Relaxed surfaces of Bi2FeMnO6 (P1)

Miller indices refer to the conventional cell with roughly a = 5.7 Å, b = 5.7 Å, c = 5.5 Å, alpha = 60.2°, beta = 60.2°, gamma = 58.1°. A slab's termination, or an adsorbate's site, needn't be the most stable one. Unless it was free, the lattice is the bulk crystal's, which may come from another functional.

A (110) slab (6 Bi, 3 Fe, 3 Mn and 18 O atoms, net moment 3 μB), relaxed in r2SCAN with the first 10 atoms held:
30
Lattice="5.4045 0 0 0.0594 5.5037 0 0 0 25.1809" pbc="T T F"
O 3.023 4.959 11.431
O 4.965 2.276 11.611
Bi 5.3 0.03 11.921
Bi 2.723 2.759 11.864
O 1.436 1.15 13.246
O 1.146 4.006 13.327
O 4.182 0.704 13.703
O 3.668 3.542 13.721
Mn 2.631 5.203 13.721
Fe 5.36 2.523 13.75
O 0.487 2.166 7.462
O 2.208 4.972 7.573
Bi 0.051 0.02 7.701
Bi 2.594 2.779 7.718
O 3.769 1.319 9.15
O 4.306 3.958 9.087
Mn 5.344 2.429 9.518
O 0.86 0.664 9.63
O 1.632 3.314 9.609
Fe 2.734 5.255 9.557
O 0.207 2.258 15.641
O 2.32 5.111 15.74
Bi 5.291 0.039 16.062
Bi 2.603 2.769 16.121
O 3.819 1.259 17.484
O 4.089 3.946 17.48
Fe 2.569 5.29 17.718
O 0.968 0.901 17.839
Mn 5.312 2.505 17.78
O 1.443 3.597 17.8
